Relaxed crystal structures

LiTh3SbO5 (P4/nmm), relaxed in r2SCAN:
{"group": "P4/nmm", "origin": 2, "cell": {"a": 4.003, "c": 20.904}, "sites": [["Li", "2b", 0.75, 0.25, 0.5], ["Th", "2c", 0.25, 0.25, 0.0666], ["Th", "2c", 0.25, 0.25, 0.8002], ["Th", "2c", 0.25, 0.25, 0.3303], ["Sb", "2c", 0.25, 0.25, 0.5897], ["O", "2a", 0.75, 0.25, 0], ["O", "4f", 0.75, 0.25, 0.1332], ["O", "4f", 0.75, 0.25, 0.2658]]}

Y3ThSbO5 (Imm2), relaxed in r2SCAN:
{"group": "Imm2", "cell": {"a": 3.899, "b": 3.895, "c": 23.334}, "sites": [["Y", "2a", 0, 0, 0.0552], ["Y", "2a", 0, 0, 0.4268], ["Y", "2a", 0, 0, 0.832], ["Th", "2a", 0, 0, 0.6634], ["Sb", "2a", 0, 0, 0.2444], ["O", "2b", 0, 0.5, 0.4957], ["O", "2b", 0, 0.5, 0.6133], ["O", "2b", 0, 0.5, 0.3762], ["O", "2b", 0, 0.5, 0.0983], ["O", "2b", 0, 0.5, 0.8869]]}

Ag2PaSbO6 (R3), relaxed in r2SCAN:
{"group": "R3", "cell": {"a": 5.728, "c": 15.412}, "sites": [["Ag", "3a", 0, 0, 0.355], ["Ag", "3a", 0, 0, 0.6007], ["Sb", "3a", 0, 0, 0.1387], ["Pa", "3a", 0, 0, 0.82], ["O", "9b", 0.2958, 0.0254, 0.2157], ["O", "9b", 0.3189, 0.2694, 0.0722]]}

Ag2NbSbO6 (C2), relaxed in r2SCAN:
{"group": "C2", "cell": {"a": 5.418, "b": 9.315, "c": 6.461, "beta": 103.33}, "sites": [["Ag", "2b", 0, 0.18, 0.5], ["Ag", "2b", 0, 0.8349, 0.5], ["Sb", "2a", 0, 0.3387, 0], ["Nb", "2a", 0, 0.6602, 0], ["O", "4c", 0.4508, 0.0025, 0.1818], ["O", "4c", 0.8535, 0.1979, 0.1725], ["O", "4c", 0.849, 0.8063, 0.1731]]}

Ag2TaSbO6 (Imma), relaxed in r2SCAN:
{"group": "Imma", "cell": {"a": 7.33, "b": 7.317, "c": 10.369}, "sites": [["Ag", "4b", 0, 0, 0.5], ["Ag", "4d", 0.25, 0.25, 0.75], ["Sb", "4a", 0, 0, 0], ["Ta", "4c", 0.25, 0.25, 0.25], ["O", "4e", 0, 0.25, 0.9224], ["O", "4e", 0, 0.25, 0.3142], ["O", "16j", 0.196, 0.0557, 0.1232]]}

Ag4PaSb3O12 (R3m), relaxed in r2SCAN:
{"group": "R3m", "cell": {"a": 7.334, "c": 18.772}, "sites": [["Pa", "3a", 0, 0, -0.0018], ["Sb", "9b", 0.8346, 0.1654, 0.166], ["Ag", "3a", 0, 0, 0.4841], ["Ag", "9b", 0.1402, 0.8598, 0.3474], ["O", "9b", 0.8579, 0.1421, 0.0615], ["O", "9b", 0.1458, 0.8542, 0.9373], ["O", "9b", 0.1341, 0.8659, 0.1809], ["O", "9b", 0.8679, 0.1321, 0.8153]]}

Ag2TaSbO6 (Imm2), relaxed in r2SCAN:
{"group": "Imm2", "cell": {"a": 7.311, "b": 7.33, "c": 10.366}, "sites": [["Ag", "4c", 0.2089, 0, 0], ["Ag", "4d", 0, 0.2136, 0.2085], ["Ta", "4d", 0, 0.2514, 0.7284], ["Sb", "4c", 0.2509, 0, 0.4773], ["O", "2a", 0, 0, 0.3994], ["O", "2a", 0, 0, 0.7915], ["O", "2b", 0, 0.5, 0.0542], ["O", "2b", 0, 0.5, 0.6622], ["O", "8e", 0.1935, 0.3057, 0.8532], ["O", "8e", 0.1961, 0.1975, 0.5999]]}

Ag4TaSb3O12 (R3m), relaxed in r2SCAN:
{"group": "R3m", "cell": {"a": 7.288, "c": 17.931}, "sites": [["Ta", "3a", 0, 0, 0.0008], ["Sb", "9b", 0.834, 0.166, 0.1667], ["Ag", "3a", 0, 0, 0.4825], ["Ag", "9b", 0.1407, 0.8593, 0.3394], ["O", "9b", 0.8712, 0.1288, 0.0612], ["O", "9b", 0.1298, 0.8702, 0.9392], ["O", "9b", 0.133, 0.867, 0.1929], ["O", "9b", 0.8667, 0.1333, 0.8069]]}

Ag2NbSbO6 (C2/m), relaxed in SCAN:
{"group": "C2/m", "cell": {"a": 9.563, "b": 8.389, "c": 7.081, "beta": 95.85}, "sites": [["Ag", "4h", 0, 0.1838, 0.5], ["Ag", "4i", 0.2412, 0, 0.7053], ["Sb", "4g", 0, 0.1923, 0], ["Nb", "4i", 0.2724, 0, 0.222], ["O", "4i", 0.3436, 0, 0.4648], ["O", "4i", 0.124, 0, 0.9408], ["O", "8j", 0.1139, 0.1691, 0.247], ["O", "8j", 0.3762, 0.1626, 0.1098]]}

Ag2NbSbO6 (C2/m), relaxed in r2SCAN:
{"group": "C2/m", "cell": {"a": 9.575, "b": 8.376, "c": 7.115, "beta": 95.72}, "sites": [["Ag", "4h", 0, 0.186, 0.5], ["Ag", "4i", 0.2426, 0, 0.7065], ["Sb", "4g", 0, 0.1925, 0], ["Nb", "4i", 0.2713, 0, 0.2211], ["O", "4i", 0.3424, 0, 0.4629], ["O", "4i", 0.1234, 0, 0.9409], ["O", "8j", 0.1135, 0.1696, 0.2459], ["O", "8j", 0.376, 0.1627, 0.1091]]}

Ag2TaSbO6 (C2/c), relaxed in SCAN:
{"group": "C2/c", "cell": {"a": 16.694, "b": 8.267, "c": 9.559, "beta": 120.59}, "sites": [["Ag", "4e", 0, 0.034, 0.25], ["Ag", "4e", 0, 0.3932, 0.25], ["Ag", "8f", 0.0975, 0.209, 0.11], ["Ta", "8f", 0.1442, 0.2357, 0.6633], ["Sb", "8f", 0.2381, 0.4443, 0.485], ["O", "8f", 0.0268, 0.1876, 0.6127], ["O", "8f", 0.1213, 0.3949, 0.482], ["O", "8f", 0.1436, 0.0576, 0.5114], ["O", "8f", 0.1693, 0.426, 0.7945], ["O", "8f", 0.2214, 0.1085, 0.8502], ["O", "8f", 0.2189, 0.2378, 0.3439]]}

Au2NbSbO6 (C2/m), relaxed in r2SCANh:
{"group": "C2/m", "cell": {"a": 9.573, "b": 8.602, "c": 7.134, "beta": 90.63}, "sites": [["Au", "4h", 0, 0.1749, 0.5], ["Au", "4i", 0.2324, 0, 0.6946], ["Sb", "4g", 0, 0.1922, 0], ["Nb", "4i", 0.2649, 0, 0.2067], ["O", "4i", 0.3198, 0, 0.4453], ["O", "4i", 0.1285, 0, 0.9431], ["O", "8j", 0.0983, 0.1631, 0.2401], ["O", "8j", 0.3702, 0.163, 0.1006]]}

Cu2NbSbO6 (C2/m), relaxed in SCAN:
{"group": "C2/m", "cell": {"a": 9.538, "b": 8.55, "c": 6.675, "beta": 91.6}, "sites": [["Cu", "4h", 0, 0.1536, 0.5], ["Cu", "4i", 0.2189, 0, 0.6981], ["Sb", "4g", 0, 0.192, 0], ["Nb", "4i", 0.2653, 0, 0.2277], ["O", "4i", 0.3252, 0, 0.4833], ["O", "4i", 0.1278, 0, 0.9365], ["O", "8j", 0.0993, 0.1638, 0.261], ["O", "8j", 0.3696, 0.1631, 0.1097]]}

Ag2TaSbO6 (C2/m), relaxed in r2SCAN:
{"group": "C2/m", "cell": {"a": 9.562, "b": 8.349, "c": 7.149, "beta": 95.36}, "sites": [["Ag", "4h", 0, 0.1951, 0.5], ["Ag", "4i", 0.2381, 0, 0.7023], ["Sb", "4g", 0, 0.1938, 0], ["Ta", "4i", 0.2683, 0, 0.2198], ["O", "4i", 0.341, 0, 0.462], ["O", "4i", 0.1243, 0, 0.942], ["O", "8j", 0.1131, 0.1694, 0.2439], ["O", "8j", 0.3757, 0.1626, 0.1097]]}
